Relaxed structures from a DFT study of O on As's site next to a vacancy of Ga in GaAs (F-43m)

They can include metastable forms and reference structures, such as a clean host or a free molecule. Learned potentials proposed many of the starting structures, and made any amorphous part.

A periodic cell (As127Ga127O, net moment 2 μB), relaxed in DD-r2SCAN (8.6% exact exchange):
255
Lattice="-11.3152 11.3152 11.3152 11.3152 -11.3152 11.3152 11.3152 11.3152 -11.3152" pbc="T T T"
Ga 11.32 8.488 -8.486
Ga 8.488 11.32 -8.486
As 12.732 7.071 -7.07
As 9.898 9.898 -7.071
As 7.07 12.733 -7.07
Ga 11.317 5.659 -5.652
Ga 8.482 8.482 -5.654
Ga 5.659 11.317 -5.652
Ga 11.314 11.314 -5.657
As 12.733 4.258 -4.227
As 9.898 7.071 -4.237
As 7.07 9.899 -4.237
As 4.258 12.734 -4.227
Ga 11.314 2.838 -2.823
Ga 8.477 5.654 -2.828
Ga 14.145 5.682 -2.803
Ga 5.653 8.478 -2.828
Ga 11.315 8.489 -2.82
Ga 2.837 11.315 -2.823
Ga 8.489 11.316 -2.82
Ga 5.682 14.145 -2.803
As 12.727 1.418 -1.413
As 4.229 4.229 -1.433
As 15.562 4.249 -1.412
As 9.898 4.256 -1.406
As 7.073 7.074 -1.41
As 12.735 7.115 -1.371
As 4.256 9.899 -1.406
As 9.905 9.906 -1.405
As 1.417 12.727 -1.413
As 7.115 12.735 -1.371
As 4.249 15.563 -1.412
Ga 11.309 0.002 -0.001
Ga 2.819 2.82 -0.008
Ga 8.461 2.83 -0.024
Ga 14.144 2.833 0
Ga 5.651 5.652 -0.014
Ga 11.315 5.68 0.019
Ga 2.83 8.461 -0.024
Ga 8.491 8.491 0.013
Ga 0.001 11.31 -0.001
Ga 5.68 11.315 0.019
Ga 2.832 14.145 0
As 1.416 -1.414 1.412
As 12.725 -1.411 1.416
As 18.388 -1.41 1.418
As -1.414 1.417 1.412
As 4.241 1.413 1.41
As 9.884 1.419 1.4
As 15.559 1.417 1.413
As 1.413 4.242 1.41
As 7.069 4.248 1.409
As 12.728 4.248 1.416
As 4.247 7.07 1.409
As 9.911 7.107 1.445
As 1.418 9.885 1.4
As 7.107 9.912 1.445
As -1.411 12.725 1.416
As 4.247 12.729 1.416
As 1.417 15.56 1.413
As -1.41 18.389 1.418
Ga 11.318 -2.831 2.833
Ga 16.977 -2.819 2.833
Ga 2.835 -0.007 2.828
Ga 8.48 -0.001 2.82
Ga 14.143 0.002 2.829
Ga -0.008 2.835 2.828
Ga 5.658 2.83 2.825
Ga 11.307 2.83 2.823
Ga 16.973 2.833 2.828
Ga 2.829 5.658 2.825
Ga 8.489 5.668 2.829
Ga 14.134 5.666 2.838
Ga -0.001 8.481 2.82
Ga 5.668 8.49 2.829
Ga -2.831 11.319 2.833
Ga 2.829 11.308 2.823
Ga 0.002 14.144 2.829
Ga 5.665 14.135 2.838
Ga -2.819 16.978 2.833
Ga 2.832 16.973 2.828
Ga 11.296 8.553 2.908
Ga 8.553 11.296 2.908
As 4.258 -1.43 4.239
As 9.897 -1.415 4.241
As 15.557 -1.411 4.248
As 1.413 1.414 4.24
As 7.07 1.412 4.24
As 12.728 1.418 4.244
As 4.244 4.245 4.241
As 9.901 4.245 4.241
As 15.556 4.248 4.244
As -1.431 4.258 4.239
As 1.412 7.071 4.24
As 7.079 7.08 4.247
As 12.722 7.082 4.25
As -1.415 9.897 4.241
As 4.245 9.901 4.241
As 1.417 12.729 4.244
As 7.082 12.723 4.25
As -1.411 15.557 4.248
As 4.247 15.557 4.244
As 9.974 9.975 4.4
Ga 2.837 -2.834 5.658
Ga 8.489 -2.837 5.657
Ga 14.139 -2.831 5.654
Ga 5.659 -0.005 5.656
Ga 11.314 0 5.659
Ga -2.835 2.838 5.658
Ga 2.828 2.829 5.655
Ga 8.488 2.828 5.652
Ga 14.15 2.83 5.665
Ga -0.006 5.659 5.656
Ga 5.661 5.662 5.658
Ga 11.309 5.666 5.663
Ga -2.838 8.489 5.657
Ga 2.828 8.488 5.652
Ga 8.507 8.507 5.664
Ga 14.066 8.553 5.676
Ga 0 11.314 5.659
Ga 5.665 11.31 5.663
Ga -2.831 14.14 5.654
Ga 8.552 14.066 5.676
Ga 2.829 14.15 5.665
As 12.575 9.973 7
As 9.972 12.576 7
As 4.256 -4.251 7.074
As 9.905 -4.252 7.067
As 15.549 -4.255 7.065
As 1.416 -1.418 7.073
As 7.07 -1.42 7.074
As 12.731 -1.415 7.076
As -1.418 1.417 7.073
As 4.242 1.41 7.069
As 9.898 1.414 7.075
As 1.41 4.242 7.069
As 7.073 4.239 7.067
As 12.731 4.245 7.072
As -4.252 4.256 7.074
As -1.42 7.071 7.074
As 4.239 7.074 7.067
As 9.888 7.062 7.084
As -4.253 9.905 7.068
As 1.413 9.898 7.075
As 7.061 9.889 7.084
As -1.415 12.732 7.076
As 4.245 12.732 7.072
As -4.256 15.55 7.065
Ga 14.131 -5.731 8.415
Ga -5.732 14.132 8.415
Ga 8.491 -5.67 8.482
Ga 5.653 -2.829 8.495
Ga 11.315 -2.837 8.484
Ga 2.824 0.004 8.488
Ga 8.482 -0.003 8.491
Ga 0.003 2.825 8.488
Ga 5.662 2.825 8.476
Ga 11.32 2.828 8.485
Ga -2.829 5.654 8.495
Ga 2.824 5.662 8.476
Ga 8.484 5.65 8.489
Ga 14.143 5.668 8.483
Ga -5.67 8.491 8.482
Ga -0.004 8.482 8.491
Ga 5.65 8.484 8.489
Ga 11.308 8.507 8.466
Ga -2.838 11.316 8.484
Ga 2.828 11.32 8.485
Ga 8.506 11.308 8.466
Ga 5.668 14.144 8.483
As 9.911 -7.102 9.866
As 12.735 -4.286 9.858
As 7.073 -4.247 9.899
As 4.234 -1.407 9.913
As 9.898 -1.42 9.902
As 1.417 1.418 9.908
As 7.064 1.414 9.909
As -1.407 4.235 9.913
As 9.905 4.239 9.899
As 4.257 4.258 9.878
As -4.248 7.074 9.899
As 1.414 7.064 9.909
As 7.074 7.074 9.899
As 12.726 7.08 9.893
As -7.103 9.912 9.866
As -1.421 9.899 9.902
As 4.239 9.906 9.899
As 9.888 9.889 9.911
As -4.286 12.735 9.858
As 7.079 12.726 9.893
Ga 8.489 -8.486 11.305
Ga 11.315 -5.677 11.293
Ga 5.651 -5.644 11.321
Ga 8.477 -2.829 11.319
Ga 0.001 0.002 11.331
Ga 5.643 0.003 11.329
Ga 8.496 2.825 11.311
Ga 2.853 2.853 11.287
Ga 0.002 5.644 11.33
Ga -5.644 5.652 11.321
Ga 5.664 5.665 11.308
Ga 11.314 5.662 11.311
Ga -8.487 8.49 11.305
Ga -2.83 8.478 11.319
Ga 2.824 8.496 11.311
Ga 8.483 8.484 11.323
Ga -5.677 11.315 11.293
Ga 5.661 11.315 11.311
Ga 11.309 11.31 11.308
Ga 2.816 -2.757 11.389
Ga -2.757 2.816 11.389
As 7.069 -7.066 12.725
As 9.898 -4.251 12.717
As 4.229 -4.225 12.744
As 7.059 -1.407 12.738
As 4.24 1.458 12.733
As -4.225 4.229 12.744
As 1.457 4.24 12.733
As 7.095 4.258 12.715
As -7.067 7.07 12.725
As -1.407 7.06 12.738
As 4.257 7.095 12.715
As -4.252 9.899 12.717
As 1.405 -1.303 12.841
As -1.303 1.405 12.841
Ga 8.461 -5.633 14.143
Ga 5.685 2.853 14.12
Ga 2.853 5.686 14.12
Ga -5.634 8.461 14.143
Ga 5.583 -2.757 14.157
Ga -2.757 5.584 14.157
Ga 2.709 0.297 14.263
Ga 0.297 2.71 14.263
O 1.756 1.757 15.217
As 4.24 4.24 15.515
As 7.029 -4.2 15.553
As 4.131 -1.303 15.567
As 7.065 1.418 15.555
As -1.303 4.132 15.567
As -4.2 7.029 15.553
As 1.417 7.065 15.555
As 7.064 7.064 15.559
Ga 2.709 2.71 16.676
Ga 5.638 -5.635 16.973
Ga 5.641 0.002 16.971
Ga -5.636 5.639 16.973
Ga 0.001 5.642 16.971
Ga 5.643 5.644 16.97
As 4.131 1.406 18.276
As 1.405 4.132 18.276
As 4.212 -4.208 18.377
As -4.209 4.213 18.377
Ga 2.75 -0.018 19.735
Ga -0.019 2.751 19.735
As 1.407 1.408 21.206

A periodic cell (As127Ga127O, charge -1, net moment 1 μB), relaxed in DD-r2SCAN (8.6% exact exchange):
255
Lattice="-11.3152 11.3152 11.3152 11.3152 -11.3152 11.3152 11.3152 11.3152 -11.3152" pbc="T T T"
Ga 11.312 8.489 -8.487
Ga 8.487 11.309 -8.483
As 12.728 7.076 -7.071
As 9.888 9.887 -7.065
As 7.076 12.727 -7.066
Ga 11.31 5.659 -5.657
Ga 8.46 8.46 -5.657
Ga 5.663 11.312 -5.649
Ga 11.311 11.306 -5.647
As 12.727 4.247 -4.241
As 18.363 4.26 -4.229
As 9.893 7.07 -4.24
As 7.079 9.9 -4.23
As 4.259 12.733 -4.228
Ga 16.96 2.829 -2.824
Ga 8.469 5.649 -2.84
Ga 14.133 5.67 -2.817
Ga 5.654 8.476 -2.837
Ga 11.309 8.486 -2.811
Ga 2.832 11.317 -2.827
Ga 8.51 11.305 -2.8
Ga 5.685 14.142 -2.802
As 12.726 1.414 -1.415
As 4.232 4.234 -1.431
As 9.891 4.243 -1.422
As 15.551 4.242 -1.413
As 7.068 7.071 -1.418
As 12.734 7.086 -1.398
As 4.248 9.899 -1.416
As 9.932 9.913 -1.374
As 1.414 12.733 -1.415
As 7.117 12.734 -1.37
As 4.246 15.568 -1.421
Ga 0.005 0.006 -0.006
Ga 2.823 2.823 -0.006
Ga 8.458 2.829 -0.029
Ga 14.137 2.832 0.004
Ga 19.796 2.827 0.007
Ga 0.001 5.663 0.008
Ga 5.653 5.651 -0.013
Ga 11.306 5.67 -0.005
Ga 16.964 5.659 0.002
Ga 2.831 8.481 -0.006
Ga 8.496 8.484 -0.005
Ga -0.004 11.322 0.004
Ga 5.668 11.315 0.004
Ga 2.828 14.152 -0.004
As 1.415 -1.413 1.412
As -1.413 1.411 1.416
As 4.242 1.413 1.412
As 9.883 1.419 1.398
As 15.562 1.415 1.411
As 1.417 4.241 1.416
As 7.066 4.244 1.41
As 12.724 4.25 1.413
As 18.383 4.242 1.417
As -1.414 7.075 1.417
As 4.247 7.07 1.412
As 9.899 7.079 1.419
As 15.547 7.071 1.391
As 1.413 9.897 1.411
As 7.082 9.904 1.417
As 4.243 12.732 1.412
As 1.409 15.576 1.398
Ga 11.382 8.548 2.727
Ga 11.315 -2.83 2.834
Ga 2.83 -0.001 2.831
Ga 8.481 0.004 2.825
Ga 14.145 0.001 2.827
Ga 0.003 2.825 2.833
Ga 5.655 2.831 2.828
Ga 11.308 2.834 2.819
Ga 16.974 2.828 2.835
Ga -2.828 5.656 2.829
Ga 2.834 5.657 2.832
Ga 8.489 5.667 2.821
Ga 14.148 5.671 2.827
Ga 0 8.485 2.835
Ga 5.668 8.49 2.826
Ga 2.828 11.314 2.827
Ga 8.507 11.317 2.831
Ga 5.658 14.144 2.834
Ga -0.005 14.151 2.819
Ga 2.825 16.977 2.825
As 4.244 -1.416 4.247
As 9.897 -1.41 4.242
As 15.561 -1.414 4.244
As 7.068 1.416 4.244
As 12.729 1.418 4.24
As -1.412 4.241 4.249
As 9.896 4.245 4.24
As 15.558 4.243 4.243
As 1.416 7.067 4.249
As 7.111 7.113 4.247
As 12.709 7.083 4.215
As -1.415 9.901 4.243
As 4.243 9.898 4.244
As 10.013 9.992 4.215
As 1.41 12.73 4.24
As 7.077 12.734 4.244
As -1.417 15.562 4.24
As 4.238 15.562 4.242
As 1.416 1.412 4.251
As 4.256 4.255 4.25
Ga 11.325 5.666 5.638
Ga 8.563 8.562 5.635
Ga -2.838 14.133 5.638
Ga 5.642 -5.644 5.662
Ga 11.287 -5.63 5.677
Ga 2.821 -2.823 5.666
Ga 8.473 -2.814 5.662
Ga 14.137 -2.83 5.651
Ga 5.651 0.008 5.666
Ga 11.312 0.005 5.657
Ga -2.822 2.824 5.67
Ga 2.838 2.832 5.668
Ga 8.485 2.833 5.658
Ga 14.152 2.829 5.663
Ga 0.004 5.65 5.67
Ga 5.683 5.683 5.659
Ga -2.836 8.488 5.655
Ga 2.832 8.48 5.666
Ga -0.001 11.307 5.663
Ga 5.659 11.322 5.651
Ga 2.823 14.146 5.657
As -4.27 9.913 7.042
As 15.55 -4.255 7.058
As 4.236 -4.233 7.081
As 9.883 -4.22 7.086
As 1.412 -1.413 7.086
As 7.061 -1.408 7.081
As 12.732 -1.41 7.07
As -1.406 1.412 7.09
As 4.241 1.416 7.086
As 9.896 1.416 7.075
As -4.239 4.246 7.079
As 1.416 4.234 7.09
As 12.729 4.247 7.067
As 7.074 4.25 7.075
As -1.418 7.067 7.079
As 4.244 7.064 7.085
As 9.913 7.09 7.051
As 1.41 9.885 7.087
As 7.084 9.909 7.058
As -1.419 12.729 7.067
As 4.238 12.727 7.07
As -4.262 15.545 7.051
Ga 11.324 8.558 8.406
Ga -5.73 14.135 8.406
Ga 11.291 -8.462 8.502
Ga 14.138 -5.672 8.464
Ga 8.473 -5.644 8.496
Ga 5.638 -2.809 8.509
Ga 11.315 -2.817 8.491
Ga 2.832 -0.004 8.519
Ga 8.473 0.01 8.498
Ga 0.029 2.799 8.525
Ga 5.658 2.834 8.505
Ga 11.314 2.834 8.484
Ga -2.817 5.645 8.505
Ga 2.838 5.634 8.515
Ga 8.494 5.675 8.475
Ga 14.144 5.674 8.469
Ga -5.663 8.491 8.468
Ga 0.001 8.458 8.513
Ga 5.668 8.49 8.478
Ga -2.846 11.315 8.469
Ga 2.826 11.311 8.489
Ga 8.501 11.32 8.464
Ga -0.006 14.144 8.484
As 9.886 -7.058 9.918
As 12.728 -4.252 9.889
As 7.064 -4.236 9.907
As 4.24 -1.412 9.934
As 9.901 -1.408 9.902
As 7.057 1.41 9.917
As -1.396 4.224 9.924
As 4.231 4.212 9.942
As 9.9 4.253 9.894
As 1.41 7.027 9.945
As -4.245 7.073 9.894
As 7.073 7.076 9.897
As 12.725 7.117 9.854
As -7.077 9.906 9.886
As -1.425 9.898 9.895
As 4.244 9.895 9.899
As 9.909 9.912 9.884
As -4.289 12.734 9.854
As 7.08 12.73 9.889
As 1.433 1.395 9.955
Ga 8.484 -2.82 11.317
Ga 8.474 2.837 11.31
Ga 5.66 5.648 11.311
Ga -5.647 5.653 11.315
Ga 11.315 5.686 11.286
Ga -8.487 8.49 11.303
Ga -2.824 8.476 11.315
Ga 2.829 8.476 11.319
Ga 8.492 8.49 11.303
Ga -5.662 11.315 11.303
Ga -0.008 11.315 11.311
Ga 5.662 11.313 11.309
Ga 2.761 -2.76 11.383
Ga 0.116 -0.09 11.424
Ga 5.588 0.067 11.383
Ga 2.918 2.712 11.424
Ga -2.746 2.806 11.394
Ga 0.022 5.574 11.394
As 7.072 -1.404 12.706
As 9.893 1.419 12.728
As -4.229 4.233 12.736
As 7.064 4.244 12.735
As -7.071 7.072 12.723
As -1.405 7.057 12.736
As 4.239 7.061 12.732
As 9.899 7.078 12.725
As -4.244 9.899 12.723
As 1.411 9.9 12.727
As 7.074 9.897 12.727
As -1.295 1.388 12.832
As 1.44 4.123 12.832
As 1.606 -1.293 12.926
As 4.122 1.222 12.926
Ga 5.596 2.761 14.042
Ga 5.656 -2.828 14.102
Ga 8.472 -0.004 14.142
Ga -2.815 5.643 14.149
Ga 2.826 5.637 14.146
Ga 8.477 5.654 14.137
Ga -5.656 8.484 14.143
Ga 5.654 8.476 14.141
Ga 0.125 2.703 14.423
As 4.24 -1.412 15.481
As 7.06 1.434 15.53
As 4.151 4.13 15.53
As 7.068 -4.24 15.552
As -1.408 4.236 15.594
As 7.031 7.032 15.562
As -4.238 7.066 15.56
As 1.409 7.067 15.559
O 1.07 1.758 15.895
Ga 0.114 0.289 16.828
Ga 2.539 2.714 16.828
Ga 2.817 -2.792 16.901
Ga 5.62 0.011 16.901
Ga 5.655 -5.651 16.97
Ga -2.857 2.856 16.992
Ga 5.581 5.581 16.95
As 1.417 -1.302 18.27
As 4.13 1.412 18.27
As 4.23 -4.217 18.358
As -1.409 1.454 18.372
As 1.374 4.238 18.372
Ga 2.828 0.001 19.775
As 1.411 1.418 21.201

A periodic cell (As127Ga127O, charge -2), relaxed in DD-r2SCAN (8.6% exact exchange):
255
Lattice="-11.3152 11.3152 11.3152 11.3152 -11.3152 11.3152 11.3152 11.3152 -11.3152" pbc="T T T"
As 12.733 7.071 -7.072
As 9.897 9.897 -7.075
As 7.071 12.733 -7.072
Ga 11.318 5.66 -5.653
Ga 8.481 8.482 -5.657
Ga 5.659 11.319 -5.653
Ga 11.312 11.313 -5.659
As 12.734 4.257 -4.228
As 9.898 7.07 -4.238
As 7.07 9.898 -4.238
As 4.257 12.735 -4.228
Ga 11.312 2.832 -2.828
Ga 16.986 2.836 -2.822
Ga 8.472 5.648 -2.833
Ga 14.141 5.686 -2.798
Ga 5.648 8.472 -2.833
Ga 11.312 8.491 -2.814
Ga 2.832 11.313 -2.828
Ga 8.49 11.312 -2.814
Ga 5.686 14.142 -2.798
Ga 2.835 16.987 -2.822
As 12.73 1.418 -1.414
As 4.221 4.222 -1.435
As 9.896 4.246 -1.416
As 15.557 4.253 -1.407
As 7.067 7.067 -1.418
As 12.731 7.115 -1.368
As 4.245 9.897 -1.416
As 9.902 9.903 -1.398
As 1.417 12.73 -1.414
As 7.114 12.732 -1.368
As 4.252 15.558 -1.407
Ga 11.31 0.003 -0.002
Ga 16.984 0.013 -0.012
Ga 2.798 2.798 -0.028
Ga 8.455 2.826 -0.028
Ga 14.14 2.839 0.007
Ga 5.642 5.643 -0.02
Ga 11.303 5.671 0.012
Ga 2.826 8.456 -0.028
Ga 8.48 8.48 0.014
Ga 0.003 11.311 -0.002
Ga 5.671 11.303 0.012
Ga 2.838 14.141 0.007
Ga 0.012 16.985 -0.012
As 12.728 -1.411 1.414
As 4.237 1.411 1.405
As 9.885 1.42 1.4
As 15.559 1.417 1.413
As 1.411 4.238 1.405
As 7.064 4.242 1.405
As 12.726 4.253 1.42
As 4.242 7.064 1.405
As 9.909 7.087 1.426
As 1.419 9.885 1.4
As 7.087 9.909 1.426
As -1.412 12.729 1.414
As 4.253 12.726 1.42
As 1.417 15.56 1.413
Ga 11.322 -2.834 2.833
Ga 16.982 -2.816 2.824
Ga 2.832 -0.011 2.82
Ga 8.485 -0.002 2.825
Ga 14.143 0.007 2.83
Ga 19.804 0.008 2.821
Ga -0.012 2.832 2.82
Ga 5.65 2.825 2.819
Ga 11.303 2.838 2.825
Ga 16.965 2.839 2.832
Ga 2.825 5.651 2.819
Ga 8.48 5.672 2.822
Ga -0.003 8.486 2.825
Ga 5.671 8.48 2.822
Ga -2.834 11.323 2.833
Ga 2.837 11.304 2.825
Ga 0.006 14.143 2.83
Ga -2.817 16.983 2.824
Ga 2.838 16.966 2.832
Ga 0.007 19.805 2.821
Ga 14.113 5.686 2.86
Ga 11.21 8.56 2.927
Ga 8.559 11.21 2.927
Ga 5.686 14.113 2.86
As 4.257 -1.43 4.238
As 9.9 -1.417 4.244
As 15.558 -1.411 4.244
As 1.411 1.412 4.237
As 7.071 1.415 4.24
As 12.726 1.421 4.246
As 4.244 4.244 4.241
As -1.43 4.257 4.238
As 9.9 4.255 4.242
As 15.552 4.253 4.246
As 1.414 7.071 4.24
As -1.417 9.901 4.244
As 4.254 9.901 4.242
As 1.42 12.727 4.246
As -1.412 15.559 4.244
As 4.253 15.553 4.246
As 7.087 7.088 4.25
As 12.717 7.112 4.255
As 7.112 12.718 4.255
As 10.058 10.058 4.417
Ga 5.669 5.669 5.645
Ga 8.562 8.562 5.587
Ga 5.671 -5.67 5.67
Ga 2.832 -2.829 5.66
Ga 8.49 -2.843 5.661
Ga 14.139 -2.834 5.65
Ga 5.659 -0.004 5.654
Ga 11.312 0.002 5.66
Ga -2.83 2.832 5.66
Ga 2.827 2.828 5.651
Ga 8.489 2.837 5.65
Ga 14.147 2.838 5.669
Ga -5.67 5.671 5.67
Ga -0.005 5.66 5.654
Ga 11.313 5.691 5.66
Ga -2.844 8.491 5.661
Ga 2.836 8.489 5.65
Ga 0.001 11.313 5.66
Ga 5.69 11.313 5.66
Ga -2.834 14.14 5.65
Ga 2.837 14.148 5.669
Ga 14.045 8.56 5.763
Ga 8.559 14.046 5.763
As 12.555 10.058 6.915
As 10.058 12.556 6.915
As 9.902 -4.259 7.07
As 15.544 -4.261 7.063
As 4.245 -4.241 7.076
As 1.413 -1.414 7.074
As 7.07 -1.42 7.075
As 12.728 -1.417 7.072
As -1.415 1.413 7.074
As 4.243 1.413 7.069
As 9.897 1.418 7.076
As -4.242 4.246 7.076
As 1.413 4.244 7.069
As 7.079 4.252 7.067
As 12.73 4.255 7.072
As -1.42 7.07 7.075
As 4.251 7.08 7.067
As 9.905 7.104 7.068
As -4.26 9.903 7.07
As 1.417 9.897 7.076
As 7.103 9.905 7.068
As -1.417 12.729 7.072
As 4.254 12.731 7.072
As -4.261 15.544 7.063
Ga 14.119 -5.745 8.407
Ga 11.385 8.562 8.411
Ga 8.561 11.386 8.411
Ga -5.746 14.12 8.407
Ga 8.48 -5.672 8.493
Ga 5.648 -2.824 8.501
Ga 11.312 -2.843 8.482
Ga 2.824 0.007 8.492
Ga 8.481 -0.001 8.491
Ga 0.007 2.825 8.492
Ga 5.667 2.834 8.474
Ga 11.322 2.837 8.484
Ga -2.825 5.648 8.501
Ga 2.834 5.668 8.474
Ga 8.508 5.683 8.465
Ga -5.672 8.48 8.493
Ga -0.001 8.482 8.491
Ga 5.682 8.508 8.465
Ga -2.844 11.312 8.482
Ga 2.836 11.323 8.484
As 9.909 -7.083 9.886
As 12.731 -4.29 9.858
As 7.067 -4.24 9.906
As 4.229 -1.405 9.918
As 9.897 -1.42 9.903
As 1.416 1.417 9.912
As 7.062 1.417 9.911
As -1.406 4.229 9.918
As 4.257 4.258 9.882
As 9.905 4.252 9.893
As -4.24 7.067 9.906
As 1.416 7.062 9.911
As 7.083 7.084 9.889
As 12.722 7.088 9.885
As -7.084 9.909 9.886
As -1.42 9.898 9.903
As 4.251 9.906 9.893
As 9.905 9.905 9.869
As -4.29 12.732 9.858
As 7.087 12.723 9.885
Ga 8.48 -8.479 11.301
Ga 11.303 -5.67 11.302
Ga 5.642 -5.637 11.33
Ga 8.472 -2.824 11.325
Ga 0.001 0.002 11.347
Ga 5.637 0.007 11.336
Ga 8.498 2.834 11.305
Ga 2.85 2.851 11.297
Ga -5.638 5.643 11.33
Ga 0.007 5.637 11.336
Ga 5.674 5.674 11.299
Ga -8.48 8.48 11.301
Ga -2.825 8.472 11.325
Ga 2.834 8.499 11.305
Ga 8.508 8.508 11.29
Ga -5.67 11.303 11.302
Ga 11.313 11.313 11.282
Ga 2.804 -2.75 11.403
Ga -2.75 2.805 11.403
As 9.9 -9.899 12.718
As 7.064 -7.063 12.731
As 9.896 -4.241 12.727
As 7.054 -1.405 12.744
As 4.227 1.447 12.746
As 1.447 4.227 12.746
As 7.09 4.258 12.715
As -7.063 7.064 12.731
As -1.406 7.055 12.744
As 4.257 7.091 12.715
As 9.905 7.08 12.721
As -9.9 9.901 12.718
As -4.242 9.897 12.727
As 7.079 9.906 12.721
As 4.221 -4.222 12.751
As -4.223 4.222 12.751
As 1.383 -1.323 12.854
As -1.323 1.384 12.854
Ga 8.455 -5.629 14.147
Ga 5.675 2.851 14.122
Ga 2.85 5.676 14.122
Ga -5.63 8.456 14.147
Ga 5.57 -2.75 14.168
Ga -2.75 5.57 14.168
Ga 2.69 0.273 14.282
Ga 0.272 2.691 14.282
O 1.754 1.754 15.219
As 4.227 4.227 15.526
As 7.025 -4.2 15.557
As 4.119 -1.323 15.589
As 7.061 1.417 15.556
As -1.323 4.119 15.589
As -4.201 7.026 15.557
As 1.416 7.061 15.556
As 7.062 7.062 15.556
Ga 2.69 2.691 16.7
Ga 5.626 0.002 16.971
Ga 0.001 5.626 16.971
Ga 5.637 5.637 16.966
As 4.119 1.384 18.296
As 1.383 4.119 18.296
As 4.231 -4.228 18.379
As -4.229 4.232 18.379
Ga 2.73 -0.105 19.728
Ga -0.105 2.731 19.728
As 1.402 1.403 21.176
